Relaxed structures from a DFT study of Au on S's site in free-standing monolayer 2H-WS2

They can include metastable forms and reference structures, such as a clean host or a free molecule. Learned potentials proposed many of the starting structures, and made any amorphous part.

A slab (AuS71W36, charge -1), relaxed in HSE06:
108
Lattice="18.9535 0 0 -9.4768 16.4142 0 0 0 19" pbc="T T F"
S 3.182 1.816 7.717
S 6.325 1.821 7.743
S 9.478 1.823 7.748
S 12.632 1.824 7.747
S 15.783 1.829 7.74
S -1.592 4.568 7.738
S 1.577 4.572 7.724
S 4.74 4.559 7.744
S 7.898 4.559 7.747
S 11.055 4.56 7.75
S -3.161 7.299 7.749
S -0.003 7.291 7.749
S 3.158 7.299 7.742
S 6.318 7.296 7.747
S -1.579 10.031 7.748
S 1.579 10.032 7.746
S 4.738 10.032 7.747
S 7.897 10.032 7.749
S 11.057 10.031 7.75
S -6.313 12.763 7.747
S -3.155 12.764 7.747
S 0.002 12.766 7.747
S 3.159 12.767 7.746
S 6.317 12.767 7.744
S 9.479 12.766 7.749
S -7.886 15.486 7.725
S -4.734 15.498 7.746
S -1.575 15.499 7.746
S 1.581 15.501 7.747
S 4.743 15.507 7.75
S 7.892 15.501 7.734
S -0.008 1.825 7.789
S 14.21 4.563 7.751
S 9.476 7.296 7.75
S 12.635 7.298 7.751
S -4.737 10.031 7.751
W 3.156 0 9.296
W 12.634 0 9.305
W 15.799 0.012 9.305
W 1.63 2.739 9.261
W 4.743 2.727 9.297
W 7.898 2.734 9.305
W 11.055 2.735 9.307
W 14.208 2.734 9.304
W 17.335 2.763 9.297
W -3.16 5.479 9.306
W -0.01 5.462 9.302
W 3.155 5.474 9.294
W 6.318 5.471 9.302
W 9.475 5.471 9.307
W 12.632 5.474 9.307
W -4.739 8.209 9.309
W -1.58 8.21 9.306
W 1.58 8.208 9.302
W 4.736 8.207 9.304
W 7.896 8.208 9.306
W 11.056 8.209 9.308
W -6.316 10.943 9.308
W -3.156 10.943 9.307
W 0.001 10.943 9.305
W 3.158 10.944 9.304
W 6.317 10.945 9.305
W 9.478 10.943 9.306
W -7.888 13.679 9.303
W -4.733 13.675 9.304
W -1.577 13.677 9.305
W 1.581 13.678 9.305
W 4.738 13.679 9.304
W 7.894 13.68 9.299
W -9.451 16.373 9.278
W -3.153 16.412 9.302
W 0.002 16.412 9.305
S 1.575 4.536 10.847
S 3.151 1.817 10.859
S 6.317 1.82 10.861
S 9.476 1.822 10.863
S 12.633 1.822 10.865
S 15.793 1.828 10.871
S -1.581 4.562 10.874
S 4.734 4.556 10.852
S 7.894 4.558 10.862
S 11.054 4.559 10.865
S 14.212 4.561 10.861
S -3.158 7.299 10.866
S 0.001 7.29 10.856
S 3.156 7.291 10.859
S 6.315 7.294 10.861
S 9.474 7.296 10.864
S 12.634 7.297 10.866
S -4.736 10.033 10.866
S -1.577 10.031 10.865
S 1.58 10.029 10.862
S 4.737 10.031 10.861
S 7.896 10.033 10.863
S 11.056 10.033 10.865
S -6.313 12.768 10.865
S -3.156 12.767 10.864
S 0.002 12.766 10.863
S 3.16 12.767 10.862
S 6.319 12.77 10.862
S 9.477 12.77 10.858
S -7.889 15.511 10.869
S -4.738 15.503 10.854
S -1.578 15.501 10.863
S 1.581 15.501 10.864
S 4.743 15.505 10.858
S 7.912 15.515 10.854
Au -0.026 1.83 11.283

A slab (AuS71W36, charge -2, net moment 1 μB), relaxed in r2SCAN+rVV10:
108
Lattice="19.0199 0 0 -9.5099 16.4717 0 0 0 19" pbc="T T F"
S 0.003 1.838 7.847
S 3.21 1.828 7.757
S 6.356 1.827 7.777
S 9.512 1.827 7.781
S 12.669 1.824 7.781
S 15.813 1.818 7.756
S -1.582 4.576 7.776
S 1.596 4.593 7.767
S 4.768 4.58 7.78
S 7.934 4.577 7.783
S 11.097 4.575 7.786
S 14.264 4.573 7.788
S -3.17 7.318 7.785
S 0.001 7.311 7.787
S 3.175 7.327 7.779
S 6.346 7.328 7.784
S 9.514 7.326 7.788
S 12.681 7.323 7.789
S -4.755 10.067 7.788
S -1.586 10.062 7.785
S 1.583 10.064 7.782
S 4.756 10.069 7.784
S 7.928 10.074 7.788
S 11.095 10.073 7.791
S -6.34 12.817 7.786
S -3.169 12.807 7.783
S -0.003 12.805 7.782
S 3.163 12.805 7.78
S 6.335 12.812 7.784
S 9.509 12.822 7.792
S -1.582 15.55 7.78
S 1.577 15.549 7.779
S 4.74 15.549 7.775
S 7.9 15.548 7.761
S -7.915 15.565 7.772
S -4.75 15.556 7.78
W 3.184 0.021 9.341
W 15.829 0.001 9.339
W 4.773 2.734 9.335
W 7.934 2.744 9.344
W 11.091 2.742 9.346
W 14.254 2.725 9.342
W 17.348 2.731 9.32
W 1.676 2.767 9.31
W -3.163 5.488 9.342
W 0.012 5.476 9.345
W 3.172 5.5 9.334
W 6.349 5.494 9.34
W 9.514 5.492 9.348
W 12.681 5.489 9.346
W -4.753 8.236 9.35
W -1.582 8.235 9.346
W 1.585 8.237 9.343
W 4.758 8.24 9.345
W 7.928 8.242 9.349
W -3.168 10.98 9.348
W -0.001 10.977 9.345
W 3.167 10.98 9.345
W 6.337 10.983 9.348
W 9.51 10.992 9.349
W -7.919 13.744 9.346
W -4.748 13.728 9.345
W -1.585 13.722 9.344
W 1.58 13.721 9.342
W 4.742 13.722 9.342
W 7.909 13.738 9.346
W 9.478 16.423 9.323
W -3.16 16.467 9.34
W -0.001 16.467 9.343
W 3.157 16.462 9.341
W 11.098 8.241 9.351
W -6.338 10.986 9.35
S 3.183 1.834 10.915
S 6.35 1.825 10.905
S 9.51 1.825 10.907
S 12.671 1.819 10.908
S 15.836 1.809 10.926
S -1.582 4.546 10.9
S 1.599 4.56 10.903
S 4.76 4.575 10.89
S 7.928 4.576 10.905
S 11.097 4.574 10.908
S 14.268 4.566 10.898
S -3.164 7.316 10.908
S 0.003 7.311 10.9
S 3.171 7.323 10.905
S 6.343 7.322 10.906
S 9.512 7.324 10.91
S 12.682 7.319 10.91
S -4.753 10.067 10.911
S -1.584 10.062 10.909
S 1.584 10.063 10.907
S 4.753 10.067 10.908
S 7.926 10.074 10.91
S 11.095 10.074 10.911
S -6.338 12.822 10.909
S -3.168 12.81 10.908
S -0.002 12.806 10.905
S 3.163 12.807 10.906
S 6.331 12.816 10.908
S 9.508 12.829 10.902
S 1.579 15.549 10.906
S -7.931 15.588 10.904
S -4.751 15.56 10.9
S -1.583 15.552 10.906
S 4.742 15.55 10.901
S 7.905 15.575 10.919
Au 0.014 1.855 11.244

A slab (AuS71W36, charge -2, net moment 3 μB), relaxed in r2SCAN+rVV10:
108
Lattice="19.0199 0 0 -9.5099 16.4717 0 0 0 19" pbc="T T F"
S 0.001 1.831 7.676
S 3.181 1.83 7.669
S 6.344 1.827 7.701
S 9.509 1.828 7.708
S 12.675 1.827 7.699
S 15.84 1.829 7.668
S -1.59 4.585 7.669
S 1.589 4.585 7.67
S 4.755 4.576 7.701
S 7.925 4.574 7.709
S 11.094 4.574 7.709
S 14.265 4.575 7.7
S -3.17 7.326 7.7
S 0.001 7.322 7.698
S 3.17 7.326 7.701
S 6.34 7.321 7.709
S 9.51 7.32 7.712
S 12.68 7.321 7.709
S -4.753 10.066 7.708
S -1.584 10.069 7.705
S 1.585 10.069 7.705
S 4.754 10.066 7.708
S 7.925 10.065 7.709
S 11.097 10.065 7.709
S -6.334 12.808 7.701
S -3.166 12.809 7.705
S 0 12.811 7.708
S 3.167 12.81 7.705
S 6.336 12.808 7.7
S 9.511 12.81 7.7
S -7.919 15.548 7.67
S 7.92 15.547 7.669
S -4.753 15.555 7.698
S -1.583 15.554 7.705
S 1.582 15.554 7.705
S 4.754 15.555 7.697
W 3.155 0.01 9.247
W 15.866 0.008 9.246
W 1.593 2.747 9.209
W 17.429 2.748 9.208
W -0.001 5.473 9.247
W 9.509 16.465 9.208
W 4.75 2.736 9.252
W 7.924 2.742 9.269
W 11.096 2.742 9.268
W 14.27 2.736 9.25
W -3.16 5.491 9.251
W 3.16 5.491 9.252
W 6.338 5.489 9.267
W 9.51 5.488 9.273
W 12.683 5.488 9.266
W -4.752 8.236 9.269
W -1.582 8.237 9.262
W 1.583 8.237 9.262
W 4.753 8.236 9.269
W 7.924 8.236 9.273
W 11.097 8.236 9.273
W -6.338 10.982 9.269
W -3.167 10.982 9.269
W 0.001 10.981 9.269
W 3.169 10.982 9.269
W 6.339 10.983 9.269
W 9.511 10.983 9.266
W -7.918 13.734 9.252
W -4.752 13.726 9.263
W -1.584 13.726 9.269
W 1.585 13.726 9.269
W 4.754 13.727 9.261
W 7.92 13.734 9.251
W -3.17 16.469 9.262
W 0 16.469 9.269
W 3.17 16.468 9.261
S 3.129 1.833 10.81
S 6.328 1.826 10.825
S 9.51 1.827 10.831
S 12.692 1.826 10.824
S 15.891 1.832 10.808
S -1.567 4.538 10.808
S 1.566 4.538 10.808
S 4.74 4.567 10.815
S 7.92 4.572 10.831
S 11.1 4.572 10.831
S 14.279 4.566 10.814
S -3.161 7.312 10.825
S 0 7.302 10.815
S 3.161 7.313 10.825
S 6.336 7.317 10.832
S 9.51 7.32 10.834
S 12.685 7.317 10.831
S -4.753 10.066 10.831
S -1.583 10.062 10.83
S 1.584 10.063 10.83
S 4.754 10.067 10.831
S 7.926 10.071 10.831
S 11.095 10.071 10.831
S -6.342 12.822 10.825
S -3.171 12.813 10.83
S 0.001 12.811 10.832
S 3.173 12.814 10.829
S 6.343 12.823 10.824
S 9.511 12.828 10.815
S -7.948 15.592 10.807
S -4.771 15.565 10.815
S -1.588 15.556 10.83
S 1.589 15.557 10.829
S 4.772 15.565 10.814
S 7.948 15.591 10.808
Au -0.002 1.831 11.332

A slab (AuS71W36, charge +1), relaxed in rev-vdW-DF2:
108
Lattice="19.0394 0 0 -9.5197 16.4886 0 0 0 19" pbc="T T F"
S 0 1.832 7.74
S 3.168 1.849 7.702
S 6.344 1.837 7.717
S 9.52 1.835 7.717
S 12.696 1.837 7.717
S 15.872 1.85 7.703
S -1.6 4.568 7.703
S 1.598 4.567 7.703
S 4.761 4.581 7.72
S 7.933 4.581 7.718
S 11.106 4.581 7.718
S 14.278 4.581 7.721
S -3.177 7.324 7.717
S 0 7.318 7.719
S 3.176 7.324 7.717
S 6.348 7.328 7.717
S 9.519 7.328 7.718
S 12.691 7.328 7.718
S -4.762 10.075 7.717
S -1.588 10.073 7.715
S 1.588 10.073 7.715
S 4.762 10.075 7.717
S 7.934 10.075 7.718
S 11.105 10.075 7.718
S -6.352 12.824 7.717
S -3.177 12.825 7.715
S 0 12.825 7.714
S 3.177 12.825 7.715
S 6.352 12.824 7.717
S 9.52 12.823 7.72
S -7.951 15.569 7.703
S -4.769 15.578 7.719
S -1.589 15.575 7.715
S 1.589 15.576 7.715
S 4.77 15.578 7.719
S 7.951 15.569 7.703
W 3.15 0.014 9.285
W 6.343 0.004 9.291
W 9.52 0.001 9.29
W 12.697 0.004 9.291
W 15.89 0.014 9.286
W 7.932 2.75 9.294
W 11.107 2.75 9.294
W 1.596 2.754 9.277
W 4.758 2.751 9.296
W 14.281 2.75 9.297
W 17.444 2.754 9.277
W -0.001 5.47 9.286
W 3.174 5.494 9.297
W 6.349 5.498 9.295
W 9.52 5.496 9.294
W 12.69 5.498 9.295
W 15.864 5.495 9.297
W -1.589 8.239 9.291
W 1.588 8.24 9.291
W 4.761 8.243 9.294
W 7.933 8.244 9.294
W 11.105 8.244 9.294
W 14.278 8.243 9.294
W -3.175 10.992 9.291
W 0 10.99 9.289
W 3.174 10.992 9.291
W 6.349 10.992 9.294
W 9.52 10.99 9.295
W 12.691 10.992 9.294
W -4.765 13.741 9.291
W -1.589 13.742 9.289
W 1.589 13.742 9.288
W 4.766 13.741 9.291
W 7.936 13.741 9.297
W 11.104 13.741 9.297
W 9.52 16.478 9.277
S 3.16 1.83 10.864
S 6.346 1.832 10.87
S 9.52 1.832 10.868
S 12.693 1.832 10.87
S 15.88 1.831 10.865
S -1.579 4.57 10.864
S 1.577 4.569 10.864
S 4.765 4.583 10.872
S 7.934 4.58 10.871
S 11.105 4.58 10.871
S 14.274 4.583 10.873
S -3.173 7.329 10.87
S 0 7.315 10.86
S 3.173 7.329 10.87
S 6.347 7.329 10.871
S 9.519 7.328 10.87
S 12.691 7.329 10.871
S -4.76 10.076 10.868
S -1.586 10.074 10.865
S 1.586 10.074 10.865
S 4.76 10.077 10.868
S 7.933 10.075 10.871
S 11.107 10.075 10.871
S -6.346 12.824 10.87
S -3.175 12.826 10.865
S 0 12.825 10.862
S 3.175 12.827 10.865
S 6.346 12.825 10.87
S 9.52 12.819 10.873
S -7.938 15.586 10.864
S -4.772 15.58 10.86
S -1.589 15.573 10.865
S 1.589 15.573 10.865
S 4.772 15.579 10.86
S 7.939 15.586 10.864
Au 0.002 1.833 11.298

A slab (AuS71W36, net moment 1 μB), relaxed in rev-vdW-DF2:
108
Lattice="19.0394 0 0 -9.5197 16.4886 0 0 0 19" pbc="T T F"
S 3.197 1.836 7.702
S 6.357 1.832 7.723
S 9.522 1.832 7.728
S 12.689 1.832 7.73
S 15.854 1.837 7.712
S -1.592 4.561 7.73
S 1.6 4.59 7.708
S 4.771 4.587 7.723
S 7.941 4.584 7.728
S 11.11 4.583 7.733
S 14.281 4.58 7.738
S -3.174 7.321 7.739
S -0.002 7.314 7.739
S 3.178 7.334 7.726
S 6.353 7.335 7.73
S 9.524 7.334 7.736
S 12.695 7.33 7.739
S -4.763 10.076 7.742
S -1.59 10.07 7.737
S 1.584 10.072 7.732
S 4.763 10.08 7.733
S 7.937 10.083 7.737
S 11.107 10.082 7.742
S -6.355 12.831 7.742
S -3.179 12.822 7.736
S -0.004 12.82 7.732
S 3.171 12.821 7.73
S 6.35 12.827 7.736
S 9.52 12.833 7.745
S -7.956 15.584 7.736
S -4.768 15.575 7.735
S -1.589 15.569 7.728
S 1.583 15.569 7.727
S 4.756 15.57 7.729
S 7.941 15.572 7.725
S 0.006 1.84 7.77
W 3.164 0.022 9.303
W 6.348 0.003 9.303
W 12.687 -0.001 9.303
W 15.865 0.005 9.303
W 19.003 0.003 9.311
W 4.773 2.749 9.295
W 7.937 2.749 9.303
W 11.106 2.748 9.306
W 14.274 2.741 9.309
W 17.409 2.713 9.295
W 1.647 2.764 9.268
W 0.01 5.469 9.305
W 3.182 5.501 9.296
W 6.355 5.501 9.302
W 9.523 5.498 9.308
W 12.693 5.496 9.312
W 15.868 5.488 9.313
W -4.758 8.242 9.316
W -1.586 8.237 9.312
W 1.589 8.24 9.306
W 4.763 8.246 9.306
W 7.936 8.249 9.31
W 11.108 8.248 9.314
W -6.348 10.998 9.317
W -3.174 10.991 9.313
W -0.002 10.988 9.308
W 3.171 10.991 9.307
W 6.347 10.995 9.311
W 9.519 10.997 9.317
W -4.763 13.744 9.312
W -1.589 13.739 9.307
W 1.584 13.738 9.304
W 4.757 13.738 9.306
W 7.928 13.747 9.318
W -7.938 13.751 9.32
W -0.002 16.487 9.303
S 3.18 1.842 10.88
S 6.351 1.834 10.877
S 9.519 1.83 10.879
S 12.687 1.827 10.883
S 15.856 1.812 10.895
S -1.578 4.545 10.874
S 1.599 4.564 10.874
S 4.769 4.583 10.872
S 7.936 4.581 10.88
S 11.106 4.578 10.885
S 14.277 4.576 10.886
S -3.169 7.321 10.89
S 0.004 7.311 10.878
S 3.176 7.326 10.88
S 6.349 7.329 10.881
S 9.52 7.329 10.886
S 12.693 7.327 10.889
S -4.759 10.077 10.89
S -1.585 10.071 10.886
S 1.586 10.071 10.882
S 4.758 10.076 10.883
S 7.932 10.079 10.888
S 11.106 10.079 10.892
S -6.347 12.833 10.892
S -3.174 12.827 10.886
S -0.002 12.823 10.881
S 3.169 12.823 10.881
S 6.34 12.826 10.887
S 9.517 12.83 10.894
S -7.946 15.604 10.88
S -4.766 15.583 10.877
S -1.589 15.573 10.88
S 1.583 15.57 10.879
S 4.755 15.572 10.877
S 7.913 15.588 10.895
Au 0.015 1.851 11.298

A slab (AuS71W36, charge -1, net moment 2 μB), relaxed in rev-vdW-DF2:
108
Lattice="19.0394 0 0 -9.5197 16.4886 0 0 0 19" pbc="T T F"
S 3.184 1.832 7.726
S 6.349 1.831 7.737
S 9.52 1.831 7.739
S 12.69 1.831 7.737
S 15.856 1.832 7.725
S -1.591 4.589 7.725
S 1.592 4.589 7.726
S 4.76 4.58 7.741
S 7.933 4.579 7.74
S 11.106 4.579 7.739
S 14.279 4.58 7.74
S -3.173 7.331 7.736
S 0 7.324 7.741
S 3.173 7.331 7.737
S 6.346 7.329 7.74
S 9.52 7.328 7.741
S 12.693 7.329 7.739
S -4.759 10.077 7.739
S -1.586 10.078 7.736
S 1.586 10.078 7.737
S 4.759 10.077 7.739
S 7.932 10.077 7.74
S 11.107 10.077 7.74
S -6.344 12.823 7.737
S -3.172 12.824 7.737
S 0 12.825 7.737
S 3.172 12.824 7.737
S 6.344 12.823 7.737
S 9.52 12.824 7.741
S -7.928 15.564 7.726
S -4.763 15.575 7.741
S -1.586 15.572 7.737
S 1.586 15.572 7.736
S 4.763 15.574 7.741
S 7.928 15.563 7.725
S 0.001 1.832 7.799
W 3.165 0.005 9.314
W 15.874 0.005 9.314
W 4.764 2.742 9.311
W 7.934 2.746 9.314
W 11.106 2.746 9.314
W 14.276 2.742 9.31
W 1.631 2.773 9.299
W 17.409 2.773 9.297
W -3.17 5.503 9.31
W 0 5.486 9.314
W 3.17 5.503 9.311
W 6.347 5.497 9.313
W 9.52 5.495 9.314
W 12.692 5.497 9.313
W -4.759 8.246 9.314
W -1.587 8.248 9.312
W 1.587 8.248 9.312
W 4.759 8.246 9.314
W 7.932 8.245 9.315
W 11.107 8.245 9.314
W -6.345 10.993 9.314
W -3.171 10.994 9.313
W 0 10.993 9.312
W 3.171 10.994 9.313
W 6.345 10.993 9.314
W 9.52 10.992 9.313
W -7.926 13.74 9.311
W -4.757 13.739 9.312
W -1.586 13.74 9.312
W 1.586 13.74 9.312
W 4.757 13.739 9.312
W 7.926 13.74 9.311
W 9.519 16.438 9.298
W -3.17 16.487 9.312
W 0 16.486 9.313
W 3.17 16.487 9.312
S 3.17 1.831 10.895
S 6.348 1.829 10.889
S 9.52 1.83 10.888
S 12.692 1.829 10.889
S 15.87 1.831 10.894
S -1.584 4.577 10.894
S 1.584 4.577 10.895
S 4.759 4.58 10.884
S 7.933 4.579 10.889
S 11.107 4.579 10.888
S 14.281 4.58 10.883
S -3.171 7.331 10.889
S 0 7.326 10.883
S 3.171 7.331 10.889
S 6.345 7.328 10.889
S 9.52 7.328 10.889
S 12.694 7.328 10.888
S -4.758 10.078 10.888
S -1.586 10.078 10.888
S 1.585 10.078 10.888
S 4.758 10.078 10.888
S 7.933 10.077 10.889
S 11.107 10.077 10.888
S -6.343 12.825 10.889
S -3.172 12.825 10.888
S 0 12.825 10.886
S 3.171 12.825 10.888
S 6.343 12.825 10.889
S 9.52 12.826 10.884
S -7.934 15.576 10.895
S -4.761 15.574 10.883
S -1.586 15.571 10.888
S 1.586 15.571 10.888
S 4.762 15.574 10.883
S 7.934 15.576 10.895
Au 0.001 1.833 11.275
